Relaxed structures: C2/c Nb2O5(100) on P63mc AlN(11-20)

1 cell of Nb2O5(100) on 1 of AlN(11-20), with [010] along [0001]; the film is strained by +2.1% and −3.1% in the plane and +0.3% along its normal. The learned potential PET-MAD placed the film on the substrate, for up to three pairs of terminations. DFT then relaxed up to 6 Å on each side of the interface, with the rest of the substrate held and the rest of the film rigid, and the same atoms of each slab alone.

The interface (24 Al, 24 N, 12 Nb and 30 O atoms), relaxed in r2SCAN+rVV10:
90
Lattice="4.9718 0 0 0 5.3721 0 0 0 50.4" pbc="T T F"
N 3.107 0.896 7.298
N 0.623 4.478 7.3
Al 4.869 0.734 7.47
Al 2.385 4.64 7.467
N 0.591 1.79 8.819
Al 2.488 1.804 8.782
Al 0.001 3.568 8.781
N 3.077 3.582 8.817
N 3.063 0.905 10.375
Al 4.963 0.891 10.394
N 0.577 4.468 10.374
Al 2.478 4.482 10.393
N 0.582 1.79 11.927
Al 2.478 1.794 11.929
N 3.068 3.582 11.926
Al 4.963 3.579 11.929
N 3.066 0.895 13.475
Al 4.963 0.895 13.475
N 0.58 4.477 13.475
Al 2.478 4.477 13.475
N 0.58 1.791 15.026
Al 2.478 1.791 15.026
N 3.066 3.581 15.026
Al 4.963 3.581 15.026
N 3.066 0.895 16.577
Al 4.963 0.895 16.577
N 0.58 4.477 16.577
Al 2.478 4.477 16.577
N 0.58 1.791 18.128
Al 2.478 1.791 18.128
N 3.066 3.581 18.128
Al 4.963 3.581 18.128
N 3.066 0.895 19.677
Al 4.963 0.895 19.683
N 0.579 4.474 19.685
Al 2.478 4.477 19.677
N 0.582 1.783 21.238
Al 2.48 1.788 21.234
N 3.062 3.58 21.226
Al 4.957 3.573 21.23
Al 0.009 0.878 22.802
N 3.089 0.88 22.768
N 0.569 4.469 22.804
Al 2.46 4.476 22.776
Al 2.55 1.746 24.342
N 0.69 1.792 24.289
Al 4.899 3.494 24.256
N 3.018 3.562 24.275
O 3.568 0.768 25.592
O 4.706 3.465 26.054
Nb 0.217 1.502 26.388
Nb 2.855 4.166 26.38
O 1.301 5.356 26.42
O 1.989 2.596 26.68
O 3.531 4.603 28.13
O 4.612 1.828 28.186
O 1.904 1.123 29.5
O 1.295 3.809 29.474
Nb 0.311 2.351 29.885
Nb 2.896 5.035 29.869
O 4.46 0.511 30.692
O 3.709 3.201 30.684
O 1.229 2.202 31.79
O 1.967 4.885 31.791
Nb 0.41 0.361 32.604
Nb 2.785 3.046 32.606
O 3.814 1.624 32.991
O 4.356 4.308 32.987
O 1.092 0.816 34.333
O 2.104 3.504 34.334
O 3.814 0.018 35.679
O 4.354 2.703 35.677
Nb 0.411 1.282 36.058
Nb 2.784 3.969 36.059
O 1.968 2.131 36.875
O 1.228 4.816 36.875
O 4.453 1.12 37.977
O 3.715 3.809 37.975
Nb 2.883 1.964 38.778
Nb 0.316 4.649 38.777
O 1.915 0.501 39.169
O 1.28 3.185 39.174
O 3.5 2.437 40.524
O 4.666 5.126 40.521
Nb 2.949 2.511 42.326
Nb 0.241 5.199 42.325
O 1.412 1.415 42.42
O 1.771 4.1 42.415
O 3.923 1.083 43.108
O 4.232 3.77 43.106

The strained slab of C2/c Nb2O5(100) alone (12 Nb and 30 O atoms), relaxed in r2SCAN+rVV10:
42
Lattice="4.9718 0 0 0 5.3721 0 0 0 30.72" pbc="T T F"
O 3.869 0.611 6.595
O 4.273 3.299 6.597
O 1.417 0.262 7.31
O 1.753 2.947 7.31
Nb 0.212 1.728 7.363
Nb 2.95 4.414 7.365
O 4.63 1.852 9.171
O 3.503 4.538 9.172
O 1.89 1.098 10.525
O 1.271 3.785 10.524
Nb 0.291 2.32 10.904
Nb 2.87 5.005 10.905
O 4.443 0.483 11.712
O 3.69 3.168 11.711
O 1.212 2.177 12.818
O 1.95 4.86 12.819
Nb 0.393 0.335 13.632
Nb 2.768 3.021 13.634
O 3.796 1.599 14.019
O 4.339 4.283 14.015
O 1.075 0.791 15.361
O 2.087 3.478 15.362
O 4.337 2.678 16.705
O 3.797 5.365 16.707
Nb 0.394 1.257 17.086
Nb 2.767 3.944 17.087
O 1.951 2.106 17.903
O 1.211 4.79 17.903
O 4.436 1.094 19.005
O 3.698 3.783 19.003
Nb 2.865 1.938 19.806
Nb 0.298 4.623 19.805
O 1.898 0.475 20.198
O 1.262 3.159 20.202
O 4.649 5.101 21.549
O 3.483 2.412 21.552
O 1.395 1.39 23.448
Nb 2.932 2.486 23.354
O 1.754 4.074 23.443
Nb 0.224 5.174 23.352
O 3.906 1.057 24.136
O 4.215 3.745 24.134
